Relaxed structures from a DFT study of interstitial F at the coincidence interface of Si-terminated CoSi2(111) with Ti(0001)

They can include metastable forms and reference structures, such as a clean host or a free molecule. Learned potentials proposed many of the starting structures, and made any amorphous part.

A slab (Co35FSi70Ti48, net moment 15.5 μB), relaxed in r2SCAN with the first 33 atoms held:
154
Lattice="9.3964 3.255 0 -7.5171 6.51 0 0 0 35.7" pbc="T T F"
Ti -2.58 3.977 13.349
Ti -0.26 5.552 13.349
Ti -2.784 6.773 13.349
Ti 3.94 2.814 13.506
Ti 2.346 4.963 13.506
Ti 5.004 5.27 13.506
Ti 0.183 2.941 13.698
Ti -5.062 4.899 13.698
Ti -0.744 8.462 13.698
Ti 1.878 1.007 14.305
Ti 7.6 4.387 14.305
Ti 1.812 7.653 14.305
Si -1.721 3.299 15.64
Si 1.962 3.299 15.58
Si 5.573 3.314 15.58
Si -3.801 6.369 15.64
Si 3.755 6.434 15.58
Si -0.102 6.635 15.64
Si 0.005 0.009 15.672
Co 3.778 2.088 16.165
Co -1.875 5.434 16.181
Co 1.797 5.467 16.165
Co 5.714 5.493 16.165
Co 0.105 2.149 16.272
Co -5.709 5.362 16.272
Co -0.02 8.791 16.272
Si 3.763 4.349 17.016
Si 1.924 1.046 17.115
Si -3.763 4.343 17.086
Si 0.015 4.344 17.086
Si 7.544 4.408 17.115
Si -1.876 7.615 17.086
Si 1.822 7.593 17.115
F 4.295 7.646 5.191
Ti 5.571 6.554 6.438
Ti 4.745 1.649 6.501
Ti 0.97 4.841 6.498
Ti -4.738 5.983 6.518
Ti 2.796 7.1 6.549
Ti 1.893 2.079 6.633
Ti -0.966 2.654 6.587
Ti 6.647 3.845 6.619
Ti 3.758 4.301 6.58
Ti -1.838 5.438 6.594
Ti 0.092 7.611 6.598
Ti 0 0.011 6.904
Ti 6.257 2.173 8.741
Ti 0.625 3.27 8.737
Ti -2.221 3.764 8.724
Ti -5.011 4.348 8.75
Ti 5.354 4.873 8.748
Ti -0.272 5.977 8.749
Ti -3.166 6.541 8.729
Ti 3.403 2.709 8.783
Ti 2.526 5.483 8.762
Ti 8.116 4.309 9.048
Ti 1.617 8.128 9.039
Ti 1.551 0.588 9.054
Ti 4.807 1.734 11.08
Ti 3.773 4.352 11.109
Ti 1.004 4.746 11.08
Ti -1.876 5.427 11.133
Ti 5.515 6.537 11.073
Ti -0.961 2.744 11.26
Ti -4.652 5.991 11.258
Ti 0.013 7.565 11.271
Ti 1.927 2.107 11.486
Ti 6.621 3.873 11.484
Ti 2.754 7.055 11.472
Ti 0.009 0.007 12.135
Si 3.77 2.167 18.545
Si -1.874 5.434 18.546
Si 1.871 5.435 18.545
Si 5.65 5.445 18.545
Si 0.029 2.181 18.59
Si -5.643 5.413 18.59
Si -0.009 8.709 18.59
Co -3.749 4.348 19.35
Co 3.763 4.349 19.28
Co 1.906 1.087 19.363
Co 0.003 4.353 19.35
Co 7.517 4.372 19.363
Co -1.877 7.6 19.35
Co 1.867 7.588 19.363
Si 0.005 0.008 20.119
Si -1.873 3.276 20.13
Si 1.891 3.267 20.111
Si 5.636 3.268 20.111
Si -3.743 6.51 20.13
Si -0.007 6.513 20.13
Si 3.763 6.51 20.111
Si 3.764 4.35 21.619
Si 1.886 1.092 21.662
Si -3.753 4.346 21.656
Si 0.007 4.352 21.656
Si 7.522 4.354 21.662
Si -1.878 7.605 21.657
Si 1.88 7.603 21.662
Co 0.004 0.009 22.416
Co -1.871 3.265 22.427
Co 1.89 3.265 22.409
Co 5.637 3.267 22.409
Co -3.756 6.514 22.427
Co 0.001 6.521 22.427
Co 3.762 6.512 22.409
Si 0.01 2.178 23.174
Si 3.763 2.177 23.171
Si -5.637 5.427 23.174
Si -1.876 5.433 23.18
Si 1.883 5.431 23.172
Si 5.64 5.433 23.171
Si 0 8.692 23.174
Si 0.003 0.006 24.72
Si -1.876 3.262 24.728
Si 1.883 3.261 24.718
Si 5.64 3.261 24.718
Si -3.756 6.514 24.727
Si 0.001 6.516 24.728
Si 3.761 6.514 24.718
Co 0.005 2.176 25.476
Co 3.761 2.175 25.473
Co -5.636 5.427 25.476
Co -1.878 5.43 25.482
Co 1.881 5.429 25.474
Co 5.64 5.43 25.474
Co 0.001 8.687 25.476
Si 1.883 1.087 26.26
Si -3.756 4.342 26.264
Si 0.004 4.343 26.264
Si 3.762 4.343 26.259
Si 7.522 4.344 26.261
Si -1.876 7.6 26.264
Si 1.882 7.598 26.262
Si 0.002 2.174 27.779
Si 3.76 2.174 27.777
Si -5.637 5.428 27.778
Si -1.878 5.429 27.782
Si 1.88 5.43 27.777
Si 5.64 5.429 27.777
Si 0.001 8.685 27.779
Co 1.882 1.087 28.548
Co 3.76 4.343 28.545
Co 7.519 4.343 28.548
Co 1.88 7.597 28.549
Co -3.757 4.342 28.551
Co 0.003 4.342 28.55
Co -1.878 7.599 28.55
Si 0.002 0.003 29.204
Si -1.877 3.258 29.204
Si 1.882 3.257 29.202
Si 5.64 3.259 29.202
Si -3.757 6.512 29.204
Si 0.001 6.513 29.204
Si 3.76 6.512 29.203

A slab (Co35FSi70Ti48, net moment 16.7 μB), relaxed in r2SCAN with the first 33 atoms held:
154
Lattice="9.3964 3.255 0 -7.5171 6.51 0 0 0 35.7" pbc="T T F"
Ti -2.58 3.977 13.349
Ti -0.26 5.552 13.349
Ti -2.784 6.773 13.349
Ti 3.94 2.814 13.506
Ti 2.346 4.963 13.506
Ti 5.004 5.27 13.506
Ti 0.183 2.941 13.698
Ti -5.062 4.899 13.698
Ti -0.744 8.462 13.698
Ti 1.878 1.007 14.305
Ti 7.6 4.387 14.305
Ti 1.812 7.653 14.305
Si -1.721 3.299 15.64
Si 1.962 3.299 15.58
Si 5.573 3.314 15.58
Si -3.801 6.369 15.64
Si 3.755 6.434 15.58
Si -0.102 6.635 15.64
Si 0.005 0.009 15.672
Co 3.778 2.088 16.165
Co -1.875 5.434 16.181
Co 1.797 5.467 16.165
Co 5.714 5.493 16.165
Co 0.105 2.149 16.272
Co -5.709 5.362 16.272
Co -0.02 8.791 16.272
Si 3.763 4.349 17.016
Si 1.924 1.046 17.115
Si -3.763 4.343 17.086
Si 0.015 4.344 17.086
Si 7.544 4.408 17.115
Si -1.876 7.615 17.086
Si 1.822 7.593 17.115
Ti 4.686 1.815 6.4
Ti 0.941 4.906 6.443
Ti -1.869 5.409 6.439
Ti -3.828 3.34 6.512
Ti 6.62 3.891 6.544
Ti 3.715 4.409 6.521
Ti 0.132 7.721 6.471
Ti 1.883 2.14 6.609
Ti -0.98 2.694 6.563
Ti -4.75 6.045 6.576
Ti 2.735 7.146 6.642
Ti -0.004 0.047 6.835
F -1.551 7.157 7.634
Ti 0.616 3.343 8.7
Ti -2.217 3.842 8.731
Ti 5.342 4.896 8.745
Ti 3.377 2.781 8.784
Ti -5.045 4.387 8.792
Ti 2.508 5.514 8.787
Ti -0.228 6 8.808
Ti -3.219 6.555 8.788
Ti 6.283 2.313 8.907
Ti 1.534 0.646 9.041
Ti -1.297 1.13 8.989
Ti 1.623 8.231 9.117
Ti 4.732 1.715 11.052
Ti 3.771 4.346 11.107
Ti 0.982 4.733 11.073
Ti -1.892 5.443 11.106
Ti 5.497 6.544 11.087
Ti -0.011 7.57 11.247
Ti -0.99 2.737 11.274
Ti -4.693 5.98 11.257
Ti 6.604 3.854 11.432
Ti 1.902 2.107 11.493
Ti 2.738 7.051 11.485
Ti 9.386 3.253 12.136
Si 3.77 2.167 18.545
Si -1.874 5.434 18.546
Si 1.871 5.435 18.545
Si 5.65 5.445 18.545
Si 0.029 2.181 18.59
Si -5.643 5.413 18.59
Si -0.008 8.709 18.59
Co -3.749 4.348 19.35
Co 3.763 4.349 19.28
Co 0.003 4.353 19.35
Co -1.877 7.6 19.35
Co 1.906 1.086 19.363
Co 7.517 4.372 19.363
Co 1.867 7.588 19.363
Si 0.005 0.008 20.119
Si -1.873 3.276 20.13
Si 1.891 3.267 20.111
Si 5.636 3.268 20.111
Si -3.742 6.51 20.13
Si -0.007 6.513 20.13
Si 3.763 6.511 20.111
Si 3.764 4.349 21.619
Si 1.886 1.092 21.662
Si -3.753 4.346 21.656
Si 0.007 4.352 21.656
Si 7.522 4.354 21.662
Si -1.878 7.605 21.657
Si 1.88 7.603 21.662
Co 0.004 0.009 22.416
Co -1.871 3.265 22.427
Co 1.89 3.265 22.409
Co 5.638 3.267 22.409
Co -3.756 6.514 22.427
Co 0.001 6.521 22.427
Co 3.762 6.512 22.409
Si 0.01 2.178 23.174
Si 3.763 2.177 23.171
Si -5.637 5.427 23.174
Si -1.876 5.432 23.18
Si 1.883 5.431 23.172
Si 5.64 5.433 23.172
Si 0 8.692 23.175
Si 0.003 0.005 24.72
Si -1.876 3.262 24.728
Si 1.883 3.261 24.718
Si 5.64 3.261 24.718
Si -3.756 6.514 24.727
Si 0.001 6.516 24.728
Si 3.761 6.514 24.718
Co 0.005 2.176 25.476
Co 3.761 2.175 25.473
Co -5.636 5.427 25.476
Co -1.878 5.43 25.482
Co 1.881 5.429 25.474
Co 5.64 5.43 25.474
Co 0.001 8.687 25.477
Si 1.883 1.087 26.26
Si -3.756 4.342 26.264
Si 0.004 4.343 26.264
Si 3.762 4.343 26.259
Si 7.522 4.344 26.261
Si -1.876 7.6 26.264
Si 1.881 7.598 26.262
Si 0.002 2.174 27.779
Si 3.76 2.174 27.777
Si -5.637 5.428 27.778
Si -1.878 5.429 27.782
Si 1.88 5.43 27.778
Si 5.639 5.429 27.777
Si 0.001 8.685 27.779
Co 1.882 1.087 28.548
Co 3.76 4.343 28.545
Co 7.519 4.343 28.549
Co 1.88 7.597 28.549
Co -3.757 4.342 28.551
Co 0.003 4.342 28.551
Co -1.878 7.598 28.551
Si 0.002 0.003 29.204
Si -1.877 3.258 29.204
Si 1.882 3.257 29.202
Si 5.64 3.259 29.202
Si -3.757 6.512 29.204
Si 0.001 6.513 29.204
Si 3.76 6.512 29.203

A slab (Co35FSi70Ti48, net moment 16.5 μB), relaxed in r2SCAN with the first 33 atoms held:
154
Lattice="9.3964 3.255 0 -7.5171 6.51 0 0 0 35.7" pbc="T T F"
Ti -2.58 3.977 13.349
Ti -0.26 5.552 13.349
Ti -2.784 6.773 13.349
Ti 3.94 2.814 13.506
Ti 2.346 4.963 13.506
Ti 5.004 5.27 13.506
Ti 0.183 2.941 13.698
Ti -5.062 4.899 13.698
Ti -0.744 8.462 13.698
Ti 1.878 1.007 14.305
Ti 7.6 4.387 14.305
Ti 1.812 7.653 14.305
Si -1.721 3.299 15.64
Si 1.962 3.299 15.58
Si 5.573 3.314 15.58
Si -3.801 6.369 15.64
Si 3.755 6.434 15.58
Si -0.102 6.635 15.64
Si 0.005 0.009 15.672
Co 3.778 2.088 16.165
Co -1.875 5.434 16.181
Co 1.797 5.467 16.165
Co 5.714 5.493 16.165
Co 0.105 2.149 16.272
Co -5.709 5.362 16.272
Co -0.02 8.791 16.272
Si 3.763 4.349 17.016
Si 1.924 1.046 17.115
Si -3.763 4.343 17.086
Si 0.015 4.344 17.086
Si 7.544 4.408 17.115
Si -1.876 7.615 17.086
Si 1.822 7.593 17.115
Ti 4.747 1.666 6.499
Ti 3.763 4.346 6.506
Ti 0.95 4.831 6.499
Ti -1.878 5.43 6.534
Ti 5.587 6.538 6.5
Ti 1.88 2.106 6.628
Ti -0.955 2.659 6.591
Ti 6.644 3.836 6.628
Ti -4.739 6.018 6.59
Ti 2.762 7.096 6.626
Ti 0.062 7.615 6.587
Ti 0.002 0.007 6.835
Ti -2.207 3.782 8.727
Ti 2.531 5.455 8.749
Ti -0.283 5.969 8.724
Ti -3.14 6.542 8.727
Ti 6.264 2.172 8.761
Ti 3.417 2.725 8.751
Ti 0.628 3.265 8.762
Ti -5.005 4.345 8.762
Ti 5.339 4.857 8.752
Ti 1.552 0.585 9.028
Ti 8.123 4.313 9.03
Ti 1.607 8.138 9.024
Ti 4.793 1.745 11.082
Ti 3.763 4.35 11.1
Ti 0.992 4.759 11.081
Ti -1.876 5.434 11.13
Ti 5.501 6.545 11.082
Ti -0.971 2.745 11.266
Ti -4.657 5.997 11.267
Ti 0 7.563 11.265
Ti 1.92 2.113 11.48
Ti 6.62 3.874 11.481
Ti 2.744 7.063 11.479
Ti 0.003 0.011 12.129
Si 3.769 2.168 18.546
Si -1.874 5.434 18.545
Si 1.871 5.434 18.545
Si 5.65 5.445 18.545
Si 0.029 2.183 18.591
Si -5.643 5.412 18.59
Si -0.009 8.709 18.59
Co 3.764 4.349 19.28
Co 0.002 4.355 19.349
Co 1.905 1.086 19.362
Co -3.749 4.348 19.351
Co 7.517 4.372 19.365
Co -1.878 7.599 19.351
Co 1.867 7.588 19.365
Si 0.005 0.009 20.121
Si -1.873 3.277 20.132
Si 1.89 3.267 20.118
Si 5.636 3.267 20.114
Si -3.743 6.511 20.131
Si -0.007 6.512 20.133
Si 3.763 6.509 20.112
Si 3.762 4.347 21.615
Si 1.885 1.094 21.657
Si -3.752 4.346 21.656
Si 0.009 4.352 21.651
Si 7.52 4.353 21.663
Si -1.878 7.603 21.657
Si 1.881 7.604 21.663
Co 0.002 0.011 22.422
Co -1.868 3.265 22.431
Co 1.889 3.265 22.415
Co 5.635 3.264 22.415
Co -3.757 6.516 22.43
Co 0.004 6.521 22.433
Co 3.76 6.51 22.413
Si 0.01 2.179 23.178
Si 3.761 2.177 23.175
Si -5.639 5.426 23.169
Si -1.876 5.434 23.175
Si 1.883 5.429 23.175
Si 5.641 5.432 23.166
Si -0.001 8.692 23.178
Si 0.001 0.003 24.724
Si -1.873 3.265 24.728
Si 1.883 3.261 24.716
Si 5.642 3.26 24.721
Si -3.76 6.514 24.727
Si 0 6.517 24.731
Si 3.763 6.508 24.717
Co 0.004 2.174 25.486
Co 3.762 2.174 25.483
Co -5.639 5.419 25.472
Co -1.882 5.436 25.479
Co 1.881 5.43 25.483
Co 5.648 5.43 25.47
Co 0.001 8.686 25.487
Si 1.884 1.086 26.229
Si 0.005 4.342 26.234
Si 3.761 4.342 26.228
Si -3.756 4.341 26.252
Si 7.522 4.344 26.26
Si -1.877 7.6 26.263
Si 1.881 7.596 26.26
Si 0.006 2.173 27.805
Si 3.757 2.175 27.803
Si -5.638 5.412 27.769
Si -1.89 5.435 27.774
Si 1.879 5.425 27.802
Si 5.652 5.434 27.768
Si 0.001 8.684 27.788
Co 1.884 1.072 28.491
Co -3.757 4.34 28.54
Co -0.008 4.346 28.496
Co 3.769 4.35 28.49
Co 7.518 4.341 28.55
Co 1.88 7.597 28.549
Co -1.877 7.597 28.552
Si 0.009 0.004 29.18
Si -1.879 3.263 29.182
Si 5.632 3.264 29.18
Si -3.762 6.507 29.181
Si -0.001 6.504 29.182
Si 3.765 6.509 29.18
Si 1.882 3.256 29.262
F 1.885 3.25 30.869
